Relaxed structures: CaLa on amorphous HfO2

The learned potential PET-MAD made the oxide and the electrode by melting and quenching. DFT then relaxed the atoms toward forces of 0.1 eV/Å.

A periodic stack of oxide and electrode (Ca15Hf42La15O84), relaxed in r2SCAN:
156
Lattice="10.5 0 0 0 10.5 0 0 0 26.1793" pbc="T T T"
Hf 9.089 0.716 0.137
O 9.431 2.735 0.083
O 0.396 10.222 0.154
Hf 5.825 0.193 0.251
Hf 7.63 7.05 0.581
O 7.747 9.59 0.715
O 1.831 2.203 0.985
O 3.257 7.101 1.05
O 0.552 7.787 1.054
O 6.043 5.888 1.427
O 3.981 4.397 1.544
O 5.111 9.401 1.536
O 1.11 4.615 1.672
O 2.413 10.016 1.676
O 9.032 6.234 2.033
O 6.606 1.064 2.115
O 9.415 0.558 2.175
Hf 0.499 9.546 2.151
Hf 2.554 3.296 2.505
Hf 0.474 6.321 2.519
Hf 3.646 8.548 2.517
O 7.224 7.83 2.585
Hf 7.662 9.751 2.818
Hf 5.013 5.357 3.096
O 3.684 1.751 3.392
O 1.668 7.891 3.394
O 9.582 8.57 3.351
Hf 5.623 1.551 3.772
O 1.192 2.545 3.848
O 5.84 3.572 3.754
O 4.318 7.186 3.917
O 0.607 0.087 4.003
O 3.244 4.591 4.013
Hf 8.329 6.704 4.01
Hf 9.75 1.848 4.069
O 6.121 10.038 4.211
O 10.245 5.828 4.327
O 3.32 9.748 4.319
O 8.592 3.446 4.387
O 6.438 5.933 4.503
O 8.518 0.293 4.597
Hf 2.315 0.941 4.837
O 8.208 8.23 5.33
Hf 10.045 9.327 5.364
Hf 6.908 4.029 5.549
Hf 2.437 8.233 5.462
O 6.353 1.78 5.718
O 10.192 2.142 6.028
Hf 3.18 4.309 6.001
Hf 9.921 4.29 6.01
O 8.284 5.583 5.983
Hf 5.046 7.001 6.016
Hf 7.011 10.05 6.052
O 3.133 2.229 6.216
O 2.995 6.358 6.174
O 1.552 10.077 6.224
O 5.167 4.627 6.544
O 0.371 7.848 6.518
O 1.304 4.407 6.616
O 6.193 8.356 6.897
O 8.931 9.935 7.029
La 8.552 7.352 7.629
Ca 4.953 1.792 7.655
Ca 8.679 1.629 7.793
La 1.649 6.316 8.357
La 1.431 2.713 8.515
La 1.176 9.679 8.489
Ca 5.061 8.877 8.939
Ca 5.333 4.918 9.001
La 9.255 4.499 9.823
Ca 9.61 1.042 11.451
La 7.267 6.981 11.632
Ca 3.314 0.546 11.895
Ca 2.645 4.537 11.92
Ca 0.411 7.88 12.008
Ca 6.283 3.166 12.567
La 4.224 7.637 13.593
Ca 9.896 4.422 13.653
La 7.084 9.697 13.789
Ca 0.53 0.713 14.994
Ca 7.029 6.045 15.355
La 1.547 7.435 15.604
La 4.572 0.25 15.683
La 3.46 3.828 15.89
La 6.987 2.175 16.433
Ca 10.42 4.155 17.349
La 8.855 8.6 17.687
La 5.275 8.166 18.053
Ca 2.317 0.245 18.305
La 2.537 6.111 18.453
O 6.706 2.45 18.815
Ca 7.181 5.065 19.009
Hf 4.682 2.837 19.402
O 8.818 10.227 19.402
O 0.554 4.903 19.509
Hf 6.959 0.573 19.656
O 8.409 7.179 19.686
O 2.955 1.807 19.993
O 5.75 6.586 19.992
O 6.267 9.201 19.973
O 3.438 4.459 20.118
Hf 1.574 3.315 20.206
Hf 10.378 0.046 20.584
O 5.254 1.142 20.69
O 8.691 4.578 20.74
Hf 9.964 6.3 20.692
O 1.921 9.999 20.656
O 5.907 4.002 20.83
O 0.121 2.047 20.92
Hf 7.053 7.801 21.186
O 10.342 8.505 21.302
O 7.788 1.393 21.374
Hf 4.64 5.603 21.435
Hf 3.605 0.432 21.512
Hf 1.857 8.179 21.739
Hf 7.563 3.381 21.83
O 2.901 6.463 22.038
O 1.673 3.533 22.234
O 7.698 9.412 22.349
O 8.64 7.006 22.412
O 3.692 9.096 22.393
O 0.411 5.988 22.483
O 10.449 0.177 22.63
O 5.632 7.15 22.561
Hf 0.232 2.195 23.048
O 4.125 4.43 23.02
O 3.423 1.45 23.122
Hf 9.534 8.843 23.333
Hf 7.346 0.64 23.393
O 6.198 2.431 23.392
O 7.812 4.649 23.409
O 8.723 2.301 23.493
Hf 2.094 5.158 23.455
O 1.021 8.274 23.749
Hf 9.376 5.861 24.024
O 0.009 3.997 24.111
Hf 4.737 8.272 24.066
Hf 4.372 2.845 24.244
O 5.859 9.961 24.45
O 8.822 10.327 24.511
O 3.406 6.671 24.639
O 1.18 1.758 24.768
O 8.963 7.616 24.979
Hf 7.627 3.497 25.093
O 2.784 3.998 25.141
O 0.912 5.886 25.202
O 3.141 9.28 25.226
O 5.67 4.052 25.444
O 5.872 7.23 25.5
O 7.227 1.491 25.61
Hf 1.807 7.691 25.632
O 8.291 5.282 25.817
O 4.242 1.382 25.89
Hf 2.324 0.546 25.987
Hf 0.826 3.627 25.974
Hf 4.558 5.656 26.162

A periodic stack of oxide and electrode (Ca15Hf42La15O84), relaxed in r2SCAN:
156
Lattice="10.5 0 0 0 10.5 0 0 0 25.5326" pbc="T T T"
O 6.818 9.048 0.029
O 0.857 0.909 0.064
Hf 5.772 3.271 0.092
Hf 7.421 0.486 0.195
O 9.516 8.097 0.168
O 5.346 1.241 0.308
O 7.68 2.507 0.449
Hf 2.743 7.428 0.624
O 1.305 5.824 0.694
O 4.017 9.076 0.813
O 8.964 0.23 1.541
O 4.455 3.183 1.647
O 4.368 6.629 1.626
O 7.231 7 1.564
O 2.83 0.951 1.689
O 6.535 4.474 1.668
Hf 5.722 8.382 1.677
O 10.142 3.492 1.801
Hf 0.326 1.408 1.962
Hf 10.048 8.522 2.056
O 1.638 8.044 2.17
O 6.315 10.285 2.185
Hf 8.056 3.299 2.449
Hf 4.695 1.218 2.497
Hf 0.595 5.102 2.515
O 9.688 6.537 2.495
Hf 4.679 4.941 2.623
O 0.54 10.157 2.853
O 2.641 4.72 2.961
O 6.705 2.013 3.12
O 8.539 8.764 3.349
O 9.217 1.768 3.563
Hf 7.758 6.685 3.586
Hf 7.83 0.228 3.656
O 1.182 2.209 3.694
O 6.049 7.981 3.681
O 3.994 10.069 3.734
O 8.447 4.702 3.873
Hf 2.122 9.258 3.875
O 5.803 5.397 4.197
O 4.211 2.362 4.274
O 0.651 7.779 4.473
O 0.691 4.987 4.643
Hf 2.493 3.392 4.651
O 3.219 7.894 4.976
O 6.282 0.102 5.068
Hf 10.48 1.541 5.332
O 8.625 7.019 5.345
Hf 5.076 8.83 5.272
O 1.166 10.257 5.396
O 9.021 10.49 5.433
O 3.251 5.014 5.7
Hf 1.813 6.545 5.73
Hf 9.295 4.932 5.865
Hf 10.011 8.681 5.881
Hf 5.01 1.428 6.088
O 9.555 3.022 6.235
Hf 5.359 5.175 6.198
O 1.858 2.375 6.269
O 5.32 7.18 6.477
O 7.33 4.881 6.636
O 4.267 10.159 6.751
O 4.891 3.282 6.904
O 1.286 8.149 7.016
La 7.529 10.33 7.514
Ca 2.037 10.351 7.492
La 7.579 7.248 7.797
La 2.653 3.91 8.07
Ca 6.959 3.267 8.264
Ca 0.461 7.034 8.708
La 4.301 7.798 8.674
Ca 10.141 2.017 10.05
Ca 3.858 1.283 10.947
La 5.225 5.07 11.051
La 8.295 5.729 11.191
Ca 7.324 9.576 11.176
La 1.783 5.124 11.574
Ca 0.701 9.143 11.784
La 4.311 7.989 12.387
La 7.568 2.836 12.934
La 1.027 2.497 13.72
La 10.094 5.769 14.328
La 6.752 5.725 14.418
La 3.482 5.232 14.489
Ca 4.575 0.84 14.671
Ca 8.5 10.008 14.669
Ca 1.948 8.505 15.254
Ca 8.674 3.115 16.502
Ca 5.458 8.055 16.97
La 0.797 0.843 17.394
Ca 5.269 3.483 17.458
Ca 1.548 4.769 17.918
La 8.968 8.193 17.95
O 6.794 9.74 18.279
O 9.586 2.211 18.467
Hf 8.156 0.767 18.957
Ca 2.661 8.671 19.039
O 1.622 2.736 19.072
O 4.469 2.441 19.245
Hf 7.868 4.957 19.245
O 4.815 7.803 19.252
O 7.535 6.898 19.529
O 1.454 0.179 19.641
O 5.819 4.748 19.568
O 10.381 4.824 19.68
O 2.49 5.989 19.721
Hf 5.792 9.497 19.985
O 4.01 10.263 20.051
Hf 2.963 1.503 20.178
Hf 10.447 2.853 20.219
O 9.925 7.682 20.217
Hf 4.384 6.099 20.277
O 6.741 0.9 20.645
Hf 10.486 9.662 20.61
Hf 5.76 2.933 20.742
O 8.093 3.573 20.686
O 9.439 1.058 20.774
Hf 0.744 6.255 20.973
O 1.734 8.217 21.075
Hf 8.155 7.474 21.431
O 1.444 2.296 21.672
O 4.386 4.512 21.713
O 6.39 8.634 21.695
O 4.128 2.053 21.752
O 9.342 5.782 21.863
O 9.018 9.344 22.048
O 6.743 5.834 22.113
O 4.146 7.13 22.072
O 1.698 5.079 22.341
Hf 8.027 1.173 22.387
O 6.78 2.788 22.689
Hf 8.169 4.402 22.839
O 0.886 10.151 22.818
O 9.428 2.705 22.864
Hf 2.945 3.31 22.877
Hf 2.517 8.25 22.966
O 0.545 7.345 23.181
Hf 5.084 5.673 23.363
O 8.096 7.83 23.595
Hf 5.905 8.959 23.631
O 3.987 9.518 23.638
O 6.741 0.27 23.682
Hf 0.548 1.59 23.686
O 2.706 1.543 23.941
Hf 9.936 8.988 23.881
O 9.171 0.463 24.177
O 1.197 3.52 24.22
O 4.302 4.015 24.319
Hf 0.83 5.474 24.259
O 2.883 6.593 24.269
O 6.806 4.851 24.477
O 9.296 5.366 24.502
O 5.714 7.137 24.593
O 1.783 8.92 24.97
Hf 7.802 6.677 25.192
Hf 2.916 0.165 25.36

A periodic stack of oxide and electrode (Ca15Hf42La15O84), relaxed in r2SCAN:
156
Lattice="10.5 0 0 0 10.5 0 0 0 25.298" pbc="T T T"
Hf 3.55 3.215 0.166
O 6.146 0.466 0.345
O 9.22 8.318 0.679
O 9.665 5.81 0.833
O 4.154 5.269 0.935
Hf 5.739 9.003 0.9
O 7.087 4.902 1.038
O 1.717 5.886 0.951
Hf 0.494 7.533 1.104
Hf 10.066 1.247 1.184
O 7.872 2.054 1.411
O 3.992 10.138 1.515
O 10.015 3.296 1.568
O 7.106 7.38 1.623
O 1.796 9.031 1.66
O 4.57 2.278 1.779
O 2.451 3.382 1.98
Hf 5.631 5.979 2.139
Hf 6.148 1.237 2.383
Hf 8.145 3.898 2.413
O 4.818 7.806 2.397
O 1.126 1.212 2.5
O 6.812 9.806 2.531
Hf 8.47 8.647 2.69
Hf 2.535 5.224 2.752
O 9.47 10.456 2.843
O 10.255 7.555 2.998
Hf 3.347 8.974 3.137
Hf 3.042 1.761 3.222
O 2.368 7.237 3.423
O 6.763 2.808 3.6
O 4.347 5.293 3.598
O 6.849 5.288 3.63
O 4.827 0.557 3.875
O 9.247 4.691 3.883
Hf 0.352 0.528 4.278
O 1.298 5.053 4.295
O 2.372 10.414 4.254
O 8.11 7.891 4.541
O 3.888 2.916 4.6
O 1.478 2.295 4.849
Hf 0.79 7.173 4.759
Hf 5.517 4.112 4.887
O 9.505 1.851 5.212
Hf 8.105 5.983 5.176
O 4.376 8.647 5.198
Hf 10.427 3.785 5.287
O 0.266 9.181 5.272
Hf 5.161 10.433 5.8
O 7.109 0.294 6.006
O 10.067 6.177 6.022
O 6.199 5.805 6.082
O 2.259 7.218 6.211
O 8.538 4.073 6.309
Hf 4.311 6.852 6.308
Hf 2.847 2.903 6.42
O 6.002 2.865 6.426
O 3.873 4.72 6.418
Ca 8.725 9.198 6.399
Hf 7.851 2.15 6.551
O 3.692 0.961 6.696
Ca 2.133 9.564 6.714
O 1.067 3.78 6.997
Ca 1.237 5.953 7.835
Ca 5.239 4.073 8.285
La 7.907 6.183 8.334
Ca 0.43 2.547 8.879
La 3.829 0.793 9.399
Ca 4.135 7.638 9.707
La 7.353 9.925 9.734
La 10.316 9.65 10.313
Ca 7.889 2.893 10.396
La 3.107 4.016 11.076
Ca 10.175 5.821 11.277
La 6.425 5.829 11.94
La 5.445 1.716 12.676
La 1.861 1.33 12.833
La 6.019 8.968 12.778
Ca 2.414 8.098 12.92
La 8.85 1.213 13.419
La 3.459 4.744 14.108
Ca 9.36 7.99 14.303
La 0.289 4.193 14.413
La 7 4.261 14.41
Ca 5.2 0.235 16.094
La 1.56 10.156 16.693
La 2.227 7.141 16.776
Ca 5.724 7.041 17.055
Ca 3.093 3.123 17.319
Ca 9.252 6.229 17.525
Ca 8.524 9.982 17.909
O 0.893 6.43 18.68
O 3.921 7.314 18.724
O 0.124 10.335 18.809
O 4.399 4 18.933
O 6.637 6.048 18.947
O 9.431 4.513 19.02
O 8.981 7.936 19.027
O 1.57 2.733 19.143
Hf 3.612 9.396 19.101
O 6.955 2.504 19.446
Hf 0.468 8.338 19.367
Hf 0.896 4.607 19.552
Hf 7.609 4.44 19.864
Hf 4.47 5.787 19.988
O 7.651 10.039 19.981
Hf 1.354 0.971 20.069
Hf 4.931 2.408 20.092
Hf 7.338 7.94 20.288
O 3.571 0.695 20.404
O 1.942 9.235 20.597
O 2.672 5.153 20.747
Hf 7.836 1.256 20.969
O 5.438 7.391 21.01
O 9.977 1.207 21.081
O 5.788 4.545 21.104
O 8.174 6.049 21.16
O 0.348 7.28 21.292
O 0.367 4.263 21.467
O 5.901 1.413 21.602
O 8.085 3.384 21.623
O 3.865 2.897 21.781
O 1.662 1.841 22.189
O 7.45 8.535 22.186
Hf 9.827 5.861 22.315
Hf 2.248 3.912 22.449
Hf 1.664 8.352 22.496
Hf 4.012 0.898 22.578
O 3.377 7.251 22.762
O 8.207 0.681 22.947
Hf 6.804 4.38 22.882
O 10.475 9.634 22.924
Hf 5.511 7.969 23.005
Hf 0.012 1.141 23.124
O 5.16 9.867 23.06
O 2.602 9.996 23.159
O 1.072 5.55 23.6
O 9.297 7.274 23.685
O 3.655 4.609 23.831
O 6.394 6.14 23.765
Hf 8.653 9.184 23.752
O 8.736 4.831 23.869
O 6.201 3.019 24.134
O 9.571 2.438 24.464
O 3.642 1.408 24.552
O 1.675 3.264 24.613
Hf 3.056 6.38 24.648
O 1.622 8.07 24.628
O 6.941 8.436 24.649
Hf 7.465 1.569 24.691
O 4.369 7.951 25.018
O 0.956 0.607 25.104
Hf 10.462 4.252 25.084
O 8.875 0.112 25.239
Hf 8.002 6.52 25.167
Hf 2.582 9.988 25.238

A periodic stack of oxide and electrode (Ca15Hf42La15O84), relaxed in r2SCAN:
156
Lattice="10.5 0 0 0 10.5 0 0 0 25.4574" pbc="T T T"
O 4.442 0.991 0.04
O 9.099 0.844 0.13
Hf 5.335 5.002 0.149
Hf 2.864 2.338 0.188
O 8.566 8.906 0.202
Hf 2.993 7.734 0.375
O 0.923 1.873 0.457
Hf 6.957 7.755 0.773
O 8.886 6.463 1.043
O 6.774 0.313 1.076
O 8.619 3.482 1.196
O 1.282 6.918 1.234
O 4.969 8.41 1.239
O 2.625 9.564 1.18
O 3.792 6.1 1.32
Hf 4.712 10.405 1.724
Hf 6.852 2.436 1.783
O 5.106 3.603 1.776
O 2.327 3.681 1.808
O 0.212 10.057 1.796
O 6.444 5.971 1.863
Hf 8.709 10.057 2.083
O 3.135 1.397 2.17
Hf 8.512 5.157 2.522
Hf 1.964 5.474 2.555
O 7.42 8.524 2.63
Hf 1.808 0.062 2.957
O 8.26 1.224 3.041
O 5.514 1.41 3.065
O 10.415 4.652 3.062
Hf 4.827 6.057 3.232
Hf 3.743 3.202 3.304
O 7.3 3.706 3.273
O 3.97 9.896 3.643
O 2.876 6.887 3.861
O 1.023 1.568 4.063
O 9.184 9.501 4.131
O 7.934 6.018 4.398
O 2.214 4.352 4.522
O 5.088 4.498 4.478
Hf 0.331 3.343 4.586
O 5.41 7.574 4.588
Hf 7.363 8.146 4.607
O 1.659 9.524 4.648
O 10.499 6.909 4.684
Hf 5.145 0.68 4.954
Hf 8.474 0.811 5.082
O 3.756 2.1 5.209
O 8.999 2.809 5.165
Hf 3.436 8.418 5.206
O 6.824 9.948 5.268
Hf 7.032 3.851 5.356
O 6.703 1.849 5.65
Hf 1.662 6.189 5.739
Hf 0.09 8.695 5.752
Hf 9.168 6.006 6.13
O 0.194 4.666 6.174
O 8.525 7.935 6.342
O 9.947 0.216 6.367
O 4.199 9.988 6.37
La 1.806 0.797 6.621
O 3.404 6.754 6.563
La 3.799 4.067 6.7
O 5.932 4.051 7.026
O 0.346 7.065 7.25
Ca 5.433 9.974 8.275
La 0.541 4.035 8.543
Ca 2.387 7.421 8.584
Ca 7.107 4.451 8.764
Ca 9.259 7.87 8.845
La 9.389 1.266 9.255
La 1.532 0.443 10.35
Ca 3.604 3.88 10.846
Ca 5.854 7.15 11.378
La 9.2 4.869 11.515
La 4.965 0.358 11.746
Ca 8.965 9.493 12.274
La 7.136 2.648 12.559
Ca 1.501 6.791 12.556
La 0.498 2.815 12.959
Ca 2.177 10.154 14.118
La 4.221 2.69 14.371
La 6.029 9.819 14.43
La 8.425 5.688 14.515
Ca 4.518 6.363 14.756
La 9.369 2.03 16.114
Ca 9.63 8.772 16.152
La 1.208 5.151 16.514
Ca 2.488 8.584 17.302
Ca 2.3 1.724 17.545
La 5.907 0.738 17.648
O 7.734 2.096 17.613
Ca 5.472 4.367 17.892
Ca 6.259 7.717 17.908
O 0.341 8.639 18.231
O 7.454 4.562 19.057
O 3.71 0.831 19.246
O 1.318 5.807 19.17
Hf 10.198 10.33 19.184
O 5.784 2.512 19.287
O 3.526 4.222 19.405
O 7.992 7.485 19.42
O 3.341 8.272 19.36
Hf 7.898 2.711 19.497
O 5.975 9.535 19.512
O 5.414 6.227 19.586
Hf 10.087 7.252 19.56
Hf 3.372 6.243 19.726
O 8.456 0.572 19.962
Hf 0.777 3.995 20.066
Hf 4.132 2.597 20.448
Hf 7.257 5.887 20.522
Hf 4.088 9.754 20.452
O 9.384 5.637 20.668
Hf 7.614 9.167 20.692
O 2.063 2.571 20.781
O 9.621 3.076 20.824
O 0.361 0.583 20.92
O 0.678 7.736 21.115
O 7.254 2.141 21.448
O 3.187 6.488 21.716
O 6.986 7.493 21.82
O 3.974 1.059 21.942
Hf 9.162 1.313 21.909
O 2.504 9.599 21.906
O 1.034 4.727 22.011
O 4.685 3.622 22.144
O 5.206 9.244 22.077
Hf 1.83 1.137 22.313
O 7.432 4.796 22.262
O 8.224 10.078 22.539
Hf 9.558 4.879 22.618
Hf 1.828 7.818 22.638
Hf 6.484 3.116 23.017
Hf 2.905 4.699 23.186
O 9.622 6.704 23.317
Hf 5.567 7.46 23.251
O 0.06 0.874 23.448
O 8.795 2.838 23.432
O 2.136 2.793 23.561
Hf 4.443 10.419 23.633
O 6.201 1.114 23.665
O 4.649 5.743 23.722
O 3.727 8.375 24.014
O 2.452 0.379 24.235
O 1.994 6.297 24.187
O 0.884 8.525 24.475
O 6.178 9.019 24.492
Hf 7.612 10.411 24.476
O 10.344 4.661 24.692
O 6.631 6.485 24.755
O 3.667 4.007 24.982
O 6.504 3.46 25.062
Hf 10.389 6.674 25.14
Hf 9.784 2.81 25.225
Hf 0.679 10.4 25.205

A periodic stack of oxide and electrode (Ca15Hf42La15O84), relaxed in r2SCAN:
156
Lattice="10.5 0 0 0 10.5 0 0 0 24.9142" pbc="T T T"
Hf 6.036 3.991 0.175
Hf 10.361 9.109 0.271
Hf 1.709 1.454 0.739
Hf 7.801 1.172 0.861
O 7.738 5.051 1.023
O 9.54 2.251 1.224
O 1.31 8.083 1.281
O 6.179 10.36 1.34
O 9.403 7.412 1.376
O 8.791 9.942 1.476
O 6.247 2.446 1.563
O 2.333 5.586 1.646
O 3.85 9.402 1.707
O 0.918 10.412 1.671
O 10.299 4.705 1.763
O 6.767 7.314 1.787
O 5.216 4.752 2.003
Hf 0.639 6.46 2.326
O 1.537 2.611 2.406
Hf 8.146 8.486 2.74
Hf 2.196 9.237 2.814
O 3.652 1.308 2.877
Hf 6.901 5.465 2.898
Hf 4.822 3.032 3.12
Hf 10.062 3.089 3.074
Hf 5.218 10.382 3.123
O 8.764 1.674 3.838
O 8.336 4.222 3.83
O 1.63 7.626 3.839
O 6.87 9.515 3.951
O 5.93 1.579 4.087
O 10.039 6.393 4.096
O 9.483 9.062 4.237
O 3.967 9.164 4.17
Hf 2.004 1.963 4.274
O 7.478 6.816 4.252
O 1.506 10.441 4.346
O 5.95 4.193 4.46
O 3.553 3.333 4.704
O 0.733 3.778 4.668
Hf 10.044 0.508 4.938
Hf 7.402 2.599 5.141
Hf 8.775 5.561 5.481
Hf 0.336 7.781 5.499
Hf 7.812 9.069 5.822
Hf 4.022 8.195 5.877
O 8.085 0.716 6.119
O 0.832 1.667 6.209
Hf 4.59 4.214 6.292
O 8.899 3.622 6.35
O 4.306 6.246 6.42
O 8.83 7.436 6.399
O 5.937 8.623 6.389
O 2.08 8.063 6.504
O 0.209 5.824 6.599
O 10.252 9.586 6.565
O 6.037 2.717 6.732
Hf 0.647 3.699 6.686
O 2.615 4.022 7.123
Ca 1.822 10.241 7.392
La 5.716 0.357 7.663
Ca 2.414 6.275 7.99
Ca 6.027 6.938 8.046
Ca 9.205 0.364 8.259
Ca 7.491 3.734 8.36
Ca 9.417 6.89 8.538
La 3.149 3.009 9.443
La 3.651 9.546 10.728
La 0.415 4.355 10.857
La 7.184 9.029 11.135
La 0.479 8.445 11.201
La 0.363 1.194 11.318
La 4.77 5.778 11.37
Ca 6.728 2.179 11.505
La 8.304 6.104 12.255
La 3.131 2.862 12.977
La 1.349 6.263 13.329
La 9.858 2.905 13.797
La 4.673 8.257 14.124
La 2.084 10.129 14.238
Ca 9.06 9.291 14.391
Ca 5.87 0.991 14.967
Ca 6.268 4.918 15.412
Ca 2.927 3.206 16.596
Ca 2.575 6.878 16.789
Ca 9.382 5.868 16.911
Ca 6.628 8.629 17.279
Hf 3.183 10.169 17.305
O 7.324 4.88 17.359
La 10.494 1.631 17.516
O 2.422 1.487 18.086
O 9.734 3.987 18.334
O 0.916 6.301 18.332
O 8.977 7.665 18.577
O 2.542 8.616 18.597
O 8.291 1.72 18.932
O 5.887 2.966 18.886
Ca 5.096 5.197 18.939
O 10.381 10.177 18.939
Hf 7.793 3.748 18.96
Hf 0.486 8.211 18.992
O 5.779 7.454 19.141
O 6.943 9.932 19.106
O 4.171 0.208 19.281
Hf 0.822 4.517 19.333
Hf 5.958 1.16 19.691
O 3.062 4.046 19.737
Hf 4.402 8.706 19.778
Hf 8.782 0.104 20.049
Hf 2.776 1.898 20.04
O 7.113 5.445 19.952
Hf 7.708 7.401 20.107
O 0.898 2.613 20.38
O 0.615 8.122 20.954
O 4.566 1.892 21.09
O 7.889 3.466 21.111
O 3.234 7.721 21.222
O 8.443 8.969 21.209
O 1.061 5.464 21.319
O 7.109 0.759 21.353
O 4.901 5.56 21.408
O 2.108 0.435 21.495
O 5.381 9.072 21.54
Hf 2.969 4.929 21.602
O 9.635 1 21.657
Hf 7.002 5.128 22.014
O 6.827 7.194 22.083
Hf 1.958 9.043 22.256
O 2.641 3.084 22.363
Hf 0.755 1.877 22.496
Hf 10.254 6.569 22.477
Hf 8.048 2.13 22.607
Hf 4.77 7.294 22.731
Hf 7.139 9.472 22.718
O 9.788 3.118 23.011
O 6.036 3.322 22.963
Hf 4.418 2.104 23.11
O 3.212 5.938 23.396
O 5.602 0.524 23.49
O 8.577 5.543 23.479
O 0.656 8.159 23.482
O 3.459 8.75 23.605
O 8.091 0.44 23.915
O 8.637 8.344 23.916
O 0.73 0.394 23.999
O 5.959 5.793 24.005
O 0.506 5.49 24.122
O 5.99 8.393 24.175
O 7.787 2.934 24.523
O 3.371 0.98 24.619
O 1.179 3.073 24.608
O 4.055 3.538 24.708
Hf 2.356 4.803 24.832
Hf 7.518 6.935 24.815
Hf 9.587 4.074 24.865
Hf 4.643 9.848 24.86

A periodic stack of oxide and electrode (Ca15Hf42La15O84), relaxed in r2SCAN:
156
Lattice="10.5 0 0 0 10.5 0 0 0 25.063" pbc="T T T"
O 6.859 0.587 0
O 4.141 3.702 0.134
Hf 3.021 1.981 0.228
Hf 2.631 7.57 0.213
O 8.364 3.589 0.536
O 9.951 5.749 0.484
Hf 6.298 3.068 0.75
O 4.202 6.448 0.785
O 6.612 8.669 1.062
Hf 5.327 10.277 1.073
Hf 6.177 6.598 1.185
Hf 10.303 3.819 1.298
O 9.176 8.571 1.256
O 1.824 6.114 1.427
O 1.174 8.617 1.353
O 3.753 8.978 1.366
O 1.952 0.716 1.488
O 4.757 1.736 1.581
O 1.887 3.34 1.593
Hf 10.348 10.307 1.694
Hf 3.394 4.862 1.987
O 5.61 4.713 2.192
Hf 10.454 6.972 2.156
O 7.91 6.239 2.26
O 10.191 2.054 2.422
O 8.581 0.008 2.744
O 6.99 2.54 2.715
Hf 7.646 8.624 2.955
Hf 2.608 9.305 2.995
O 5.84 10.367 2.998
O 0.018 5.063 3.055
Hf 1.786 1.907 3.254
O 5.886 7.421 3.252
O 3.493 3.111 3.497
O 0.834 10.335 3.55
Hf 7.084 4.833 3.731
O 9.496 7.973 3.728
O 3.286 0.563 3.841
Hf 5.257 1.73 3.757
O 3.254 5.622 3.804
O 1.459 7.789 3.775
Hf 8.562 1.684 3.904
O 8.675 3.719 4.364
O 3.705 8.631 4.695
O 5.731 3.752 4.791
O 0.846 2.583 4.904
O 7.362 8.849 4.918
Hf 0.036 4.434 5.039
O 6.928 1.307 5.084
O 7.203 6.128 5.218
Hf 0.052 9.097 5.199
Hf 3.812 4.189 5.342
Hf 2.537 6.948 5.337
Hf 5.62 7.792 5.324
O 9.364 0.424 5.398
O 4.254 1.919 5.72
O 1.873 5.009 5.885
O 4.477 6.135 5.922
Hf 3.603 0.025 6.011
O 1.541 10.185 6.145
O 5.458 9.807 6.291
O 0.881 7.565 6.359
Hf 7.612 10.239 6.415
O 9.678 5.269 6.62
Hf 8.46 6.89 6.635
O 9.166 8.83 6.83
Ca 6.107 2.589 6.931
Ca 0.322 1.52 6.999
O 6.583 7.683 7.272
Ca 5.257 5.939 8.198
Ca 1.476 9.001 8.21
La 1.33 5.491 8.276
Ca 5.18 9.341 8.619
Ca 8.728 4.28 8.665
La 8.342 8.267 9.42
Ca 3.538 2.252 9.513
La 7.639 0.991 10.134
Ca 3.354 7.746 11.297
La 0.137 2.606 11.37
La 10.472 9.516 11.613
La 10.315 6.218 11.701
La 6.867 4.106 11.923
La 6.972 7.841 12.476
Ca 3.072 4.473 12.851
La 4.713 0.545 12.973
Ca 8.513 1.025 14.16
La 9.664 5.095 14.705
Ca 1.021 8.137 14.732
La 4.604 8.07 14.683
La 1.823 1.502 15.131
Ca 6.101 4.459 15.653
La 7.64 8.277 15.804
La 2.282 4.644 16.484
Ca 5.549 0.936 17.039
O 6.556 3.053 17.34
Ca 8.757 2.637 17.463
La 10.489 9.612 18.089
O 7.32 7.887 18.278
Hf 8.547 6.287 18.405
O 2.159 0.291 18.494
Hf 1.403 2.171 18.695
Ca 4.854 6.853 18.767
O 5.154 9.688 18.807
O 1.843 4.191 18.855
O 4.777 1.883 19.005
O 10.056 1.599 19.101
Hf 5.909 3.5 19.147
O 10.14 7.487 19.054
O 7.147 5.32 19.536
O 9.716 5.045 19.631
Hf 1.033 6.053 19.612
Hf 3.798 0.297 19.763
Hf 6.912 9.153 19.801
O 7.671 2.873 20.116
O 9.085 9.792 20.093
O 3.145 6.19 20.289
O 2.508 2.05 20.437
Hf 3.121 3.979 20.615
Hf 8.678 1.218 20.681
O 5.459 7.969 20.824
O 6.787 0.388 20.913
O 2.925 9.317 21.017
Hf 8.486 4.474 21.082
O 5.103 3.853 21.18
O 1.233 4.693 21.218
O 8.05 7.779 21.181
O 1.044 7.422 21.294
Hf 9.959 8.616 21.567
O 4.412 0.724 21.816
O 9.589 2.728 21.851
Hf 3.084 7.467 21.864
O 0.516 10.459 22.141
Hf 6.513 7.331 22.428
O 7.105 5.254 22.463
Hf 2.76 0.029 22.716
O 9.621 5.282 22.727
O 8.366 0.673 22.788
O 3.06 4.004 22.774
Hf 6.176 0.734 22.92
O 4.687 6.448 22.869
Hf 1.113 4.799 23.142
Hf 5.037 4.387 23.159
Hf 10.246 1.463 23.35
O 6.439 9.194 23.312
O 9.468 8.503 23.421
O 2.036 6.461 23.624
O 2.935 8.777 23.598
O 1.823 1.498 23.743
O 6.106 2.66 23.677
Hf 8.371 5.308 24.318
O 4.186 0.552 24.381
O 0.29 3.35 24.404
O 7.458 7.106 24.461
Hf 8.141 9.315 24.618
O 6.355 4.95 24.882
O 9.717 0.391 24.984
